Relaxed surfaces of Mn3Nb6O11 (P-3m1)

Miller indices refer to the conventional cell with roughly a = 6.1 Å, c = 7.7 Å. A slab's termination, or an adsorbate's site, needn't be the most stable one. Unless it was free, the lattice is the bulk crystal's, which may come from another functional.

A (0001) slab (12 Mn, 24 Nb and 44 O atoms, net moment 0.7 μB), relaxed in r2SCAN+U:
80
Lattice="6.0861 0 0 0 10.5414 0 0 0 30.0713" pbc="T T F"
Mn 0 10.526 7.348
Mn 0 3.495 8.268
Mn 3.043 8.802 8.264
O 0 1.579 8.763
O 1.381 9.742 8.768
O 4.705 9.742 8.768
O 1.598 4.433 8.855
O 4.488 4.433 8.855
O 3.043 6.956 8.862
O 3.043 1.741 9.079
O 0 7.04 9.078
Nb 3.043 3.634 10.016
Nb 1.627 6.086 10.025
Nb 4.459 6.086 10.025
Nb 1.426 0.823 10.106
Nb 4.66 0.823 10.106
Nb 0 8.888 10.112
O 1.501 2.63 11.222
O 4.585 2.63 11.222
O 0 5.258 11.222
O 1.53 7.927 11.229
O 4.556 7.927 11.229
O 3.043 10.519 11.224
Nb 1.635 4.461 12.327
Nb 4.451 4.461 12.327
Nb 3.043 6.895 12.336
Nb 0 1.627 12.364
Nb 1.407 9.726 12.371
Nb 4.679 9.726 12.371
O 0 3.523 13.515
O 3.043 8.777 13.534
O 3.043 3.615 13.609
O 1.613 6.096 13.611
O 4.473 6.096 13.611
O 1.431 0.827 13.65
O 4.655 0.827 13.65
O 0 8.892 13.65
Mn 3.043 1.769 14.514
Mn 0 7.016 14.495
Mn 3.043 5.264 15.013
Mn 0 0.006 15.058
Mn 0 3.502 15.557
Mn 3.043 8.796 15.576
O 1.612 4.444 16.421
O 4.474 4.444 16.421
O 3.043 6.92 16.421
O 0 1.655 16.462
O 0 7.035 16.537
O 1.43 9.716 16.46
O 4.656 9.716 16.46
O 3.043 1.747 16.557
Nb 1.408 0.81 17.744
Nb 4.678 0.81 17.744
Nb 3.043 3.643 17.707
Nb 1.636 6.086 17.7
Nb 4.45 6.086 17.7
Nb 0 8.918 17.736
O 3.043 0.012 18.849
O 1.542 2.641 18.85
O 4.544 2.641 18.85
O 0 5.293 18.847
O 1.513 7.885 18.843
O 4.573 7.885 18.843
Nb 1.617 4.448 19.965
Nb 4.469 4.448 19.965
Nb 3.043 6.924 19.959
Nb 1.416 9.726 20.046
Nb 4.67 9.726 20.046
Nb 0 1.636 20.055
O 0 3.53 20.993
O 3.043 8.772 20.993
O 1.445 0.838 21.217
O 4.641 0.838 21.217
O 0 8.856 21.209
O 3.043 3.692 21.308
O 1.662 6.07 21.303
O 4.424 6.07 21.303
Mn 3.043 1.776 21.803
Mn 0 7.01 21.807
Mn 3.043 5.286 22.723

A (01-11) slab (18 Mn, 36 Nb and 66 O atoms), relaxed in r2SCAN+U with the first 40 atoms held:
120
Lattice="6.0861 0 0 0 18.5727 0 0 0 26.905" pbc="T T F"
O 0 9.218 11.729
O 3.043 18.505 11.729
Nb 1.409 1.438 11.837
Nb 4.677 1.438 11.837
O 0 5.761 11.85
Nb 1.634 10.725 11.837
Nb 4.452 10.725 11.837
O 3.043 15.047 11.85
O 3.043 2.836 11.862
Nb 1.409 4.233 11.886
Nb 4.677 4.233 11.886
O 3.043 9.197 11.874
O 0 12.122 11.862
Nb 1.634 13.519 11.886
Nb 4.452 13.519 11.886
O 0 18.483 11.874
O 3.043 5.739 11.994
O 0 15.026 11.994
Mn 0 7.539 12.887
Mn 3.043 16.825 12.887
Nb 0 2.823 13.846
Nb 3.043 12.11 13.846
O 1.429 1.316 13.912
O 4.657 1.316 13.912
O 1.614 10.602 13.912
O 4.472 10.602 13.912
O 1.522 4.331 14.031
O 4.565 4.331 14.031
Mn 3.043 8.975 14.031
O 1.522 13.618 14.031
O 4.565 13.618 14.031
Mn 0 18.261 14.031
Nb 3.043 5.839 14.217
O 1.614 7.347 14.151
O 4.472 7.347 14.151
Nb 0 15.126 14.217
O 1.429 16.634 14.151
O 4.657 16.634 14.151
Mn 3.043 1.124 15.176
Mn 0 10.41 15.176
O 0 6.871 6.69
O 3.043 16.158 6.69
O 3.043 9.183 7.056
O 0 18.469 7.056
O 3.043 2.497 7.206
O 0 11.784 7.206
Nb 1.448 7.828 7.521
Nb 4.638 7.828 7.521
Nb 1.595 17.115 7.521
Nb 4.491 17.115 7.521
O 3.043 6.444 7.583
O 0 15.73 7.583
Nb 1.605 1.222 7.668
Nb 4.481 1.222 7.668
O 0 2.537 7.749
Nb 1.438 10.508 7.668
Nb 4.648 10.508 7.668
O 3.043 11.824 7.749
Mn 3.043 4.567 8.408
Mn 0 13.853 8.408
O 1.412 7.523 9.544
O 4.674 7.523 9.544
Nb 0 9.087 9.501
O 1.631 16.809 9.544
O 4.455 16.809 9.544
Nb 3.043 18.373 9.501
O 1.515 1.333 9.699
O 4.571 1.333 9.699
Mn 0 5.945 9.743
O 1.528 10.619 9.699
O 4.558 10.619 9.699
Mn 3.043 15.232 9.743
O 1.445 4.368 9.753
O 4.641 4.368 9.753
O 1.598 13.654 9.753
O 4.488 13.654 9.753
Nb 0 2.866 9.891
Nb 3.043 12.152 9.891
Mn 3.043 7.404 10.837
Mn 0 16.69 10.837
O 0 2.93 16.094
O 3.043 12.216 16.094
Nb 1.665 4.418 16.183
Nb 4.421 4.418 16.183
Nb 1.665 7.208 16.218
Nb 4.421 7.208 16.218
O 3.043 8.787 16.207
Nb 1.378 13.704 16.183
Nb 4.708 13.704 16.183
Nb 1.378 16.495 16.218
Nb 4.708 16.495 16.218
O 0 18.073 16.207
O 3.043 2.845 16.313
O 0 5.798 16.286
O 0 12.131 16.313
O 3.043 15.085 16.286
O 0 8.697 16.357
O 3.043 17.983 16.357
Mn 0 1.277 17.345
Mn 3.043 10.563 17.345
Nb 3.043 5.905 18.162
Nb 0 15.192 18.162
O 1.644 4.352 18.336
O 4.442 4.352 18.336
O 1.422 7.259 18.339
O 4.665 7.259 18.339
Nb 0 9.016 18.341
O 1.399 13.638 18.336
O 4.687 13.638 18.336
O 1.622 16.546 18.339
O 4.465 16.546 18.339
Nb 3.043 18.302 18.341
Mn 3.043 2.697 18.446
Mn 0 11.984 18.446
O 1.671 1.01 18.535
O 4.416 1.01 18.535
O 1.372 10.296 18.535
O 4.714 10.296 18.535
Mn 0 5.614 18.576
Mn 3.043 14.9 18.576

A (10-10) slab (12 Mn, 24 Nb and 44 O atoms), relaxed in r2SCAN+U:
80
Lattice="6.0861 0 0 0 15.2913 0 0 0 25.3214" pbc="T T F"
O 4.364 3.745 7.467
O 4.364 11.391 7.467
O 0.028 1.483 8.432
Nb 3.179 4.91 8.406
O 0.027 9.128 8.432
Nb 3.179 12.556 8.406
O 2.982 1.34 8.462
Mn 0.044 7.218 8.518
O 2.982 8.986 8.462
Mn 0.044 14.864 8.518
Nb 4.415 2.615 9.114
O 1.605 6.154 9.09
Nb 4.415 10.26 9.114
O 1.605 13.799 9.09
O 4.521 6.183 9.168
O 4.521 13.829 9.168
Nb 1.59 2.513 9.343
Nb 1.59 10.159 9.343
O 0.005 3.777 10.016
Mn 3.063 7.592 9.994
O 0.005 11.423 10.016
Mn 3.063 15.238 9.994
Nb 1.644 4.904 10.795
Nb 4.464 4.898 10.825
Nb 1.644 12.549 10.795
Nb 4.464 12.543 10.825
O 4.468 1.327 10.884
O 4.468 8.972 10.884
O 1.633 1.362 10.974
O 1.633 9.007 10.974
O 3.037 6.211 11.622
O 3.037 13.857 11.622
Nb 3.103 2.665 11.68
O 0.013 6.112 11.72
Nb 3.103 10.31 11.68
O 0.013 13.758 11.72
Mn 6.045 0.507 11.876
Mn 6.045 8.153 11.876
O 1.553 3.829 12.663
O 4.596 3.817 12.659
O 1.553 11.474 12.663
O 4.596 11.462 12.658
Mn 3.002 7.138 13.445
Mn 3.002 14.784 13.445
O 3.056 1.534 13.602
Nb 0.059 4.981 13.641
O 3.056 9.179 13.602
Nb 0.06 12.627 13.641
O 6.08 1.435 13.7
O 6.08 9.08 13.7
O 4.676 6.284 14.347
O 4.676 13.93 14.347
O 1.425 6.319 14.437
O 1.425 13.965 14.437
Nb 1.421 2.748 14.496
Nb 4.687 2.742 14.527
Nb 1.421 10.393 14.496
Nb 4.687 10.388 14.527
Mn 0.02 0.053 15.327
O 3.048 3.869 15.305
Mn 0.02 7.699 15.327
O 3.048 11.514 15.305
Nb 4.633 5.133 15.979
Nb 4.633 12.778 15.979
O 1.478 1.462 16.153
O 4.648 1.492 16.231
Nb 1.372 5.031 16.207
O 1.478 9.108 16.153
O 4.648 9.138 16.231
Nb 1.372 12.677 16.207
Mn 3.087 0.427 16.803
Mn 3.087 8.073 16.803
Nb 0.136 2.736 16.916
O 3.071 6.163 16.889
O 6.025 6.305 16.86
Nb 0.136 10.381 16.916
O 3.071 13.809 16.889
O 6.025 13.951 16.86
O 1.321 3.9 17.855
O 1.321 11.546 17.855

A (0001) slab (6 Mn, 12 Nb and 22 O atoms, net moment 1.9 μB), relaxed in r2SCAN+U with the first 17 atoms held:
40
Lattice="6.0861 0 0 -3.043 5.2707 0 0 0 29.5384" pbc="T T F"
Nb 0 1.627 12.349
Nb -1.634 4.457 12.349
Nb 1.634 4.457 12.349
O 0 3.514 13.528
O 1.429 0.825 13.628
O 4.657 0.825 13.628
O 3.043 3.62 13.628
Mn 3.043 1.757 14.503
Mn 0 0 15.036
Mn 0 3.514 15.569
O 0 1.651 16.443
O -1.614 4.445 16.443
O 1.614 4.445 16.443
O 3.043 1.757 16.543
Nb 1.409 0.813 17.722
Nb 4.677 0.813 17.722
Nb 3.043 3.644 17.722
Mn 0 0 7.326
Mn 0 3.514 8.239
O 0 1.603 8.742
O -1.655 4.469 8.742
O 1.655 4.469 8.742
O 3.043 1.757 9.057
Nb 1.426 0.823 10.082
Nb 4.66 0.823 10.082
Nb 3.043 3.624 10.082
O -1.504 2.645 11.202
O 1.504 2.645 11.202
O 0 5.251 11.202
O 3.043 0.013 18.825
O 1.532 2.629 18.825
O 4.554 2.629 18.825
Nb 0 1.644 20.015
Nb -1.619 4.449 20.015
Nb 1.619 4.449 20.015
O 0 3.514 20.945
O 1.421 0.821 21.195
O 4.665 0.821 21.195
O 3.043 3.629 21.195
Mn 3.043 1.757 21.709

A (01-11) slab (18 Mn, 36 Nb and 66 O atoms, net moment 0.3 μB), relaxed in r2SCAN+U with the first 42 atoms held:
120
Lattice="6.0861 0 0 0 18.5727 0 0 0 27.7984" pbc="T T F"
Mn 3.043 7.419 11.729
Mn 0 16.705 11.729
O 0 9.218 12.623
O 3.043 18.505 12.623
Nb 1.409 1.438 12.731
Nb 4.677 1.438 12.731
O 0 5.761 12.743
Nb 1.634 10.725 12.731
Nb 4.452 10.725 12.731
O 3.043 15.047 12.743
O 3.043 2.836 12.755
Nb 1.409 4.233 12.78
Nb 4.677 4.233 12.78
O 3.043 9.197 12.767
O 0 12.122 12.755
Nb 1.634 13.519 12.78
Nb 4.452 13.519 12.78
O 0 18.483 12.767
O 3.043 5.739 12.887
O 0 15.026 12.887
Mn 0 7.539 13.781
Mn 3.043 16.825 13.781
Nb 0 2.823 14.739
Nb 3.043 12.11 14.739
O 1.429 1.316 14.805
O 4.657 1.316 14.805
O 1.614 10.602 14.805
O 4.472 10.602 14.805
O 1.522 4.331 14.925
O 4.565 4.331 14.925
Mn 3.043 8.975 14.925
O 1.522 13.618 14.925
O 4.565 13.618 14.925
Mn 0 18.261 14.925
O 1.614 7.347 15.044
O 4.472 7.347 15.044
O 1.429 16.634 15.044
O 4.657 16.634 15.044
Nb 3.043 5.839 15.11
Nb 0 15.126 15.11
Mn 3.043 1.124 16.069
Mn 0 10.41 16.069
O 3.043 15.98 7.212
O 0 7.117 7.429
O 3.043 1.954 7.636
Mn 3.043 14.101 7.818
O 3.043 9.35 7.969
O 0 18.241 8.078
O 0 11.93 8.152
O 3.043 6.622 8.431
Nb 1.443 7.965 8.362
Nb 4.643 7.965 8.362
O 3.043 12.213 8.385
O 0 15.515 8.359
Nb 1.649 16.842 8.448
Nb 4.438 16.842 8.448
Nb 1.598 1.003 8.482
Nb 4.488 1.003 8.482
Nb 1.434 10.624 8.592
Nb 4.652 10.624 8.592
O 0 2.33 8.651
Mn 0 13.778 9.346
Mn 3.043 4.951 9.538
O 1.418 7.561 10.394
O 4.668 7.561 10.394
Nb 0 9.121 10.387
Nb 3.043 18.346 10.403
Mn 3.043 15.263 10.5
O 1.603 16.837 10.507
O 4.483 16.837 10.507
O 1.524 1.321 10.574
O 4.562 1.321 10.574
O 1.426 4.396 10.635
O 4.66 4.396 10.635
Mn 0 5.981 10.647
O 1.54 10.637 10.602
O 4.546 10.637 10.602
Nb 0 2.807 10.748
O 1.568 13.607 10.71
O 4.518 13.607 10.71
Nb 3.043 12.179 10.78
O 0 2.929 16.989
O 3.043 12.184 16.995
O 3.043 2.884 17.141
Nb 1.627 4.428 17.14
Nb 4.459 4.428 17.14
O 0 5.838 17.088
Nb 1.65 7.212 17.115
Nb 4.436 7.212 17.115
O 3.043 8.769 17.081
Nb 1.381 13.685 17.076
Nb 4.705 13.685 17.076
Nb 1.379 16.483 17.114
Nb 4.707 16.483 17.114
O 0 18.058 17.107
O 0 8.741 17.217
O 0 12.121 17.187
O 3.043 15.067 17.175
O 3.043 17.974 17.245
Mn 0 1.276 18.244
Mn 3.043 10.514 18.29
O 1.717 4.336 19.131
O 4.369 4.336 19.131
Nb 3.043 5.89 19.099
Nb 0 8.775 19.134
Nb 0 15.159 19.055
O 1.471 7.36 19.222
O 4.615 7.36 19.222
O 1.395 13.605 19.216
O 4.691 13.605 19.216
O 1.622 16.516 19.23
O 4.464 16.516 19.23
Nb 3.043 18.294 19.23
Mn 3.043 2.698 19.317
Mn 0 11.88 19.317
O 1.669 0.991 19.415
O 4.417 0.991 19.415
O 1.301 10.193 19.362
O 4.785 10.193 19.362
Mn 3.043 14.869 19.466

A (10-10) slab (12 Mn, 24 Nb and 44 O atoms), relaxed in r2SCAN+U with the first 28 atoms held:
80
Lattice="6.0861 0 0 0 15.2913 0 0 0 24.443" pbc="T T F"
Nb 1.634 4.959 10.839
Nb 4.452 4.959 10.839
Nb 1.634 12.605 10.839
Nb 4.452 12.605 10.839
O 1.614 1.408 10.851
O 4.472 1.408 10.851
O 1.614 9.053 10.851
O 4.472 9.053 10.851
Nb 3.043 2.686 11.652
O 3.043 6.238 11.676
Nb 3.043 10.332 11.652
O 3.043 13.884 11.676
Mn 0 0.533 11.782
O 0 6.138 11.782
Mn 0 8.179 11.782
O 0 13.784 11.782
O 1.522 3.823 12.661
O 4.565 3.823 12.661
O 1.522 11.468 12.661
O 4.565 11.468 12.661
O 3.043 1.507 13.539
Mn 3.043 7.113 13.539
O 3.043 9.153 13.539
Mn 3.043 14.758 13.539
O 0 1.408 13.646
O 0 9.053 13.646
Nb 0 4.959 13.669
Nb 0 12.605 13.669
O 1.534 3.93 7.586
O 4.552 3.93 7.586
O 1.534 11.576 7.586
O 4.552 11.576 7.586
Nb 3.043 4.884 8.295
Nb 3.043 12.529 8.295
O 0 1.478 8.415
O 0 9.124 8.415
O 3.043 1.441 8.465
Mn 0 7.174 8.508
O 3.043 9.087 8.465
Mn 0 14.82 8.508
Nb 1.58 2.672 9.066
Nb 4.506 2.672 9.066
Nb 1.58 10.318 9.066
Nb 4.506 10.318 9.066
O 1.613 6.25 9.218
O 4.473 6.25 9.218
O 1.613 13.895 9.218
O 4.473 13.895 9.218
Mn 3.043 0.007 9.994
Mn 3.043 7.653 9.994
O 0 3.842 10.052
O 0 11.487 10.052
Nb 1.416 2.702 14.477
Nb 4.67 2.702 14.477
O 1.42 6.245 14.451
O 4.666 6.245 14.451
Nb 1.416 10.348 14.477
Nb 4.67 10.348 14.477
O 1.42 13.891 14.451
O 4.666 13.891 14.451
Mn 0 0.01 15.283
O 3.043 3.846 15.295
Mn 0 7.656 15.283
O 3.043 11.491 15.295
O 1.487 1.411 16.147
O 4.599 1.411 16.147
Nb 1.409 5.006 16.133
Nb 4.677 5.006 16.133
O 1.487 9.057 16.147
O 4.599 9.057 16.147
Nb 1.409 12.652 16.133
Nb 4.677 12.652 16.133
Mn 3.043 0.355 16.832
Nb 0 2.66 16.826
O 0 6.263 16.843
Mn 3.043 8.001 16.832
Nb 0 10.305 16.826
O 0 13.909 16.843
O 3.043 6.076 16.969
O 3.043 13.721 16.969

A (02-21) slab (18 Mn, 36 Nb and 66 O atoms, net moment 2 μB), relaxed in r2SCAN+U with the first 53 atoms held:
120
Lattice="6.0861 0 0 -3.043 16.1741 0 0 0 29.729" pbc="T T F"
O 3.043 0.925 11.579
O 0 0.865 11.712
O -1.429 9.064 11.73
O 1.429 9.064 11.73
Mn 0 10.663 12.051
O 3.043 4.288 12.391
O -1.429 12.263 12.373
O 1.429 12.263 12.373
O 0 4.228 12.524
Nb 0 13.733 12.714
Nb 1.409 5.71 12.899
Nb 4.677 5.71 12.899
Mn 3.043 2.359 13.056
O 3.043 7.049 13.297
O -1.522 15.136 13.297
O 1.522 15.136 13.297
Mn 3.043 11.74 13.539
Nb -1.409 8.389 13.696
Nb 1.409 8.389 13.696
Nb 0 0.365 13.881
O 0 9.87 14.071
O 1.429 1.835 14.221
O 4.657 1.835 14.221
O 3.043 9.811 14.204
Mn 0 3.435 14.543
O 1.429 5.035 14.864
O 4.657 5.035 14.864
O 0 13.234 14.882
O 3.043 13.174 15.015
Nb 0 6.505 15.205
Nb -1.634 14.656 15.39
Nb 1.634 14.656 15.39
Mn 0 11.305 15.547
O 1.522 7.908 15.789
O 4.565 7.908 15.789
O 0 15.995 15.789
Mn 3.043 4.511 16.03
Nb 1.409 1.16 16.187
Nb 4.677 1.16 16.187
Nb 3.043 9.311 16.372
O 0 2.642 16.562
O 3.043 2.583 16.695
O -1.614 10.781 16.713
O 1.614 10.781 16.713
Mn 3.043 12.381 17.034
O 0 6.005 17.374
O -1.614 13.981 17.356
O 1.614 13.981 17.356
O 3.043 5.946 17.507
Nb 3.043 15.451 17.697
Nb 1.634 7.427 17.882
Nb 4.452 7.427 17.882
Mn 0 4.076 18.039
O 3.029 3.593 6.803
O 1.876 10.799 7.368
O -0.026 2.869 7.624
Nb 1.591 4.152 7.936
Nb 4.467 4.182 7.936
O -0.004 5.597 7.895
Nb 2.808 12.225 8.057
O 1.462 13.572 8.263
Mn -0.057 1.064 8.429
O -1.586 13.367 8.356
Mn 0.502 10.028 8.587
Nb 1.623 6.64 8.845
Nb 4.488 6.666 8.871
O 3.049 8.063 8.851
Nb -0.088 14.766 8.884
O 0.031 8.17 9.064
O 1.582 0.161 9.169
O 4.396 0.163 9.163
Mn 3.012 1.687 9.649
O 1.599 3.252 9.804
O 4.468 3.251 9.794
O 3.117 11.404 9.851
O 0.027 11.413 10.003
Nb 3.039 4.754 10.209
Nb -1.388 12.928 10.416
Nb 1.398 12.96 10.417
Mn 3.084 9.416 10.51
O 1.499 6.176 10.805
O 4.585 6.172 10.814
O 3.037 14.269 10.795
Mn -0.013 2.81 11.09
Nb -1.417 15.587 11.206
Nb 1.386 15.597 11.183
Nb 0.004 7.599 11.416
O 1.542 0.687 18.23
O 4.581 0.632 18.275
O 0.003 8.762 18.274
Mn 0.008 13.622 18.514
Nb -1.646 10.09 18.655
Nb 1.655 10.091 18.655
Nb 3.141 2.037 18.906
O 3.053 11.599 19.053
O 0.004 11.583 19.174
O 1.648 3.572 19.262
O 4.493 3.638 19.259
Mn 3.036 5.146 19.454
O 1.651 6.73 19.905
O 4.443 6.73 19.911
O 2.938 14.875 19.955
Nb 1.539 0.174 20.146
Nb 3.049 8.312 20.217
O -0.202 14.812 20.162
Nb 4.383 0.079 20.658
Mn 0.003 5.853 20.682
O -1.48 9.649 20.726
O 1.477 9.612 20.715
Mn 3.101 12.916 20.698
Nb 0.023 11.029 21.009
O 0.052 1.312 21.058
Nb 1.668 2.691 21.132
Nb 4.556 2.745 21.134
O 0.103 4.06 21.451
O 1.381 12.251 21.62
O -1.24 12.356 21.689
Mn 0.127 13.851 22.087
O 3.104 3.367 22.225
O 1.161 15.485 22.35

A (02-21) slab (18 Mn, 36 Nb and 66 O atoms, net moment 1.5 μB), relaxed in r2SCAN+U with the first 50 atoms held:
120
Lattice="6.0861 0 0 -3.043 16.1741 0 0 0 29.4075" pbc="T T F"
Nb 3.043 5.876 11.711
O 3.043 15.381 11.901
O 0 15.322 12.034
O 1.614 7.346 12.051
O 4.472 7.346 12.051
Mn 3.043 8.946 12.373
O 0 2.57 12.712
O -1.614 10.546 12.694
O 1.614 10.546 12.694
O 3.043 2.511 12.845
Nb 3.043 12.016 13.035
Nb 1.634 3.992 13.22
Nb 4.452 3.992 13.22
Mn 0 0.641 13.377
O 0 5.332 13.619
O -1.522 13.419 13.619
O 1.522 13.419 13.619
Mn 0 10.022 13.86
Nb 1.634 6.671 14.017
Nb 4.452 6.671 14.017
Nb 0 14.822 14.202
O 3.043 8.153 14.392
O 1.614 0.118 14.543
O 4.472 0.118 14.543
O 0 8.093 14.525
Mn 3.043 1.718 14.864
O 1.614 3.317 15.186
O 4.472 3.317 15.186
O 3.043 11.516 15.204
O 0 11.456 15.337
Nb 3.043 4.787 15.527
Nb -1.409 12.938 15.712
Nb 1.409 12.938 15.712
Mn 3.043 9.587 15.869
O 1.522 6.191 16.11
O 4.565 6.191 16.11
O 3.043 14.278 16.11
Mn 0 2.794 16.352
Nb -1.409 15.617 16.509
Nb 1.409 15.617 16.509
Nb 0 7.594 16.694
O 3.043 0.925 16.884
O 0 0.865 17.017
O -1.429 9.064 17.034
O 1.429 9.064 17.034
Mn 0 10.663 17.356
O 3.043 4.288 17.695
O -1.429 12.263 17.677
O 1.429 12.263 17.677
O 0 4.228 17.828
O 0 1.637 7.253
Mn 0 7.256 7.514
O -1.311 8.931 7.835
O 1.311 8.931 7.835
O 3.043 1.03 7.971
Nb 1.451 2.373 8.291
Nb 4.635 2.373 8.291
O 3.043 3.794 8.254
Nb 0 10.2 8.391
O -1.481 11.657 8.685
O 1.481 11.657 8.685
Mn 0 15.406 8.729
Mn 3.043 8.305 8.765
Nb 1.364 4.958 9.002
Nb 4.723 4.958 9.002
Nb 3.043 12.971 9.17
O 3.043 6.365 9.479
O 0 6.521 9.472
O -1.658 14.563 9.49
O 1.658 14.563 9.49
Mn 3.043 16.157 9.948
O 1.417 1.536 10.166
O 4.669 1.536 10.166
O 0 9.757 10.252
O 3.043 9.709 10.358
Nb 0 3.116 10.514
Nb -1.652 11.22 10.745
Nb 1.652 11.22 10.745
Mn 0 7.776 10.978
O 1.513 4.519 11.131
O 4.573 4.519 11.131
O 0 12.556 11.127
Mn 3.043 1.101 11.399
Nb -1.642 13.878 11.51
Nb 1.642 13.878 11.51
Nb 0 13.718 17.999
Nb 1.405 5.726 18.216
Nb 4.681 5.726 18.216
Mn 3.043 2.338 18.322
O 3.043 7.042 18.578
O -1.503 15.148 18.598
O 1.503 15.148 18.598
Mn 3.043 11.941 18.913
Nb -1.398 8.389 18.998
Nb 1.398 8.389 18.998
Nb 0 0.395 19.201
O 0 9.886 19.368
O 3.043 9.91 19.518
O 1.429 1.906 19.607
O 4.657 1.906 19.607
Mn 0 3.469 19.781
O 1.399 5.013 20.228
O 4.687 5.013 20.228
O 0 13.163 20.334
Nb -1.604 14.663 20.547
Nb 1.604 14.663 20.547
Nb 0 6.635 20.554
O 3.043 13.283 20.564
Mn 3.043 4.109 20.966
O 1.557 7.887 20.998
O 4.529 7.887 20.998
Mn 0 11.194 21.043
Nb 3.043 9.484 21.42
Nb 1.439 0.984 21.467
Nb 4.647 0.984 21.467
O 0 15.737 21.498
O 3.043 2.297 21.763
O -1.653 10.499 21.97
O 1.653 10.499 21.97
O 0 1.574 22.592

A (11-21) slab (24 Mn, 48 Nb and 88 O atoms, net moment 4 μB), relaxed in r2SCAN+U:
160
Lattice="10.5414 0 0 0 16.4579 0 0 0 26.0893" pbc="T T F"
O 0.02 2.418 7.553
O 9.934 7.999 7.658
O 4.608 16.08 7.735
O 4.594 7.828 8.015
O 9.789 16.075 8.029
Nb 1.635 11.664 8.1
O 8.596 4.789 8.226
O 3.573 4.647 8.312
O 8.83 12.903 8.316
Nb 5.839 0.751 8.401
Nb 7.152 3.581 8.379
Nb 0.643 9.077 8.42
O 3.385 12.748 8.428
Nb 0.814 0.866 8.457
Nb 6.155 9.019 8.527
Mn 5.15 5.955 8.644
O 7.834 1.766 8.684
O 2.706 10.025 8.71
Mn 10.4 14.263 8.713
Mn 1.864 5.517 8.784
Mn 8.878 6.722 8.84
O 7.867 10.143 8.839
Mn 7.126 13.741 8.808
O 2.604 1.911 8.854
Mn 3.506 14.724 8.881
Nb 4.231 3.009 9.124
Nb 9.521 11.252 9.105
Nb 9.764 2.917 9.239
O 6.948 7.249 9.316
O 1.791 7.435 9.321
Nb 4.434 11.123 9.331
O 1.647 15.496 9.285
O 7.028 15.669 9.351
O 0.684 12.521 9.598
Nb 8.944 0.261 9.74
Nb 3.706 8.468 9.721
O 0.826 4.124 9.8
O 5.957 4.225 9.755
O 6.062 12.34 9.78
O 5.214 1.313 10.256
O 10.493 9.571 10.269
O 4.468 6.743 10.601
O 9.709 14.998 10.622
Nb 1.605 2.362 10.656
Nb 6.89 10.598 10.652
O 9.717 6.742 10.782
O 4.422 14.94 10.801
O 3.541 3.437 11.069
Nb 6.107 7.938 11.083
O 8.82 11.702 11.064
Nb 0.823 16.181 11.066
O 8.88 3.564 11.162
O 3.588 11.743 11.155
Nb 0.819 7.898 11.311
Nb 6.062 16.107 11.328
Mn 1.738 12.616 11.406
Mn 7.046 4.378 11.518
O 2.62 0.749 11.649
O 7.88 0.746 11.617
Mn 10.493 4.873 11.607
O 2.636 8.964 11.612
O 7.908 8.992 11.65
Mn 5.201 13.085 11.624
Mn 3.555 5.377 11.828
Mn 8.809 13.614 11.843
Nb 9.706 1.839 11.931
Nb 4.456 10.039 11.946
O 1.665 6.163 12.114
O 6.916 14.376 12.117
Nb 4.439 1.75 12.195
O 7.035 6.284 12.206
Nb 9.732 10.001 12.184
O 1.74 14.499 12.182
O 6.068 11.265 12.449
O 0.788 3.03 12.46
O 6.09 2.933 12.632
Nb 8.919 7.366 12.615
O 0.843 11.188 12.609
Nb 3.624 15.574 12.623
O 10.53 0.184 13.046
O 5.282 8.397 13.043
Nb 6.893 1.214 13.475
O 9.722 5.648 13.457
Nb 1.647 9.465 13.466
O 4.428 13.851 13.48
O 4.482 5.551 13.63
O 9.744 13.773 13.64
O 8.777 2.297 13.884
Nb 0.832 6.831 13.894
O 3.531 10.54 13.907
Nb 6.08 15.038 13.906
O 3.606 2.418 13.975
O 8.897 10.663 13.972
Nb 0.814 15 14.143
Nb 6.106 6.742 14.158
Mn 7.003 11.425 14.246
Mn 1.716 3.204 14.262
O 2.651 7.831 14.44
O 7.904 16.047 14.44
Mn 5.319 3.707 14.482
O 7.932 7.834 14.472
Mn 0.07 11.953 14.465
O 2.635 16.074 14.478
Mn 8.766 4.202 14.572
Mn 3.533 12.422 14.683
Nb 4.452 0.683 14.778
Nb 9.75 8.931 14.762
O 6.932 5.016 14.927
O 1.683 13.296 14.935
Nb 9.705 0.643 15.006
O 1.73 5.144 15.02
Nb 4.448 8.858 15.023
O 6.992 13.337 15.025
O 6.096 1.838 15.307
O 0.849 10.098 15.288
Nb 3.666 6.219 15.433
Nb 8.922 14.441 15.437
O 0.802 1.838 15.488
O 6.103 10.041 15.468
O 0.057 7.268 15.833
O 5.319 15.468 15.82
O 9.855 4.356 16.334
O 4.444 4.456 16.289
Nb 6.868 8.32 16.349
O 9.751 12.698 16.309
Nb 1.565 0.113 16.368
O 4.587 12.517 16.491
O 8.784 9.37 16.738
O 3.48 1.145 16.768
O 8.864 1.331 16.774
Nb 6.049 5.664 16.85
O 3.624 9.542 16.804
Nb 0.837 13.916 16.758
Nb 1.039 5.572 16.965
Nb 6.291 13.786 16.984
Mn 6.934 1.859 17.25
O 2.666 6.67 17.236
Mn 1.764 10.314 17.208
Mn 3.407 3.064 17.305
Mn 8.686 11.297 17.282
O 7.945 14.895 17.25
Mn 0.121 2.626 17.445
O 7.978 6.815 17.406
Mn 5.412 10.775 17.376
O 2.565 15.013 17.38
Nb 4.457 7.715 17.632
Nb 9.657 16.019 17.562
Nb 8.66 4.999 17.71
Nb 9.973 7.83 17.688
O 1.885 12.291 17.661
Nb 4.628 15.962 17.67
O 1.698 3.934 17.778
O 6.982 12.136 17.773
O 7.216 3.792 17.864
Nb 3.636 13.375 17.989
O 0.677 0.752 18.074
O 6.023 8.964 18.06
O 5.879 0.581 18.432
O 0.662 8.958 18.354
O 5.251 6.163 18.537
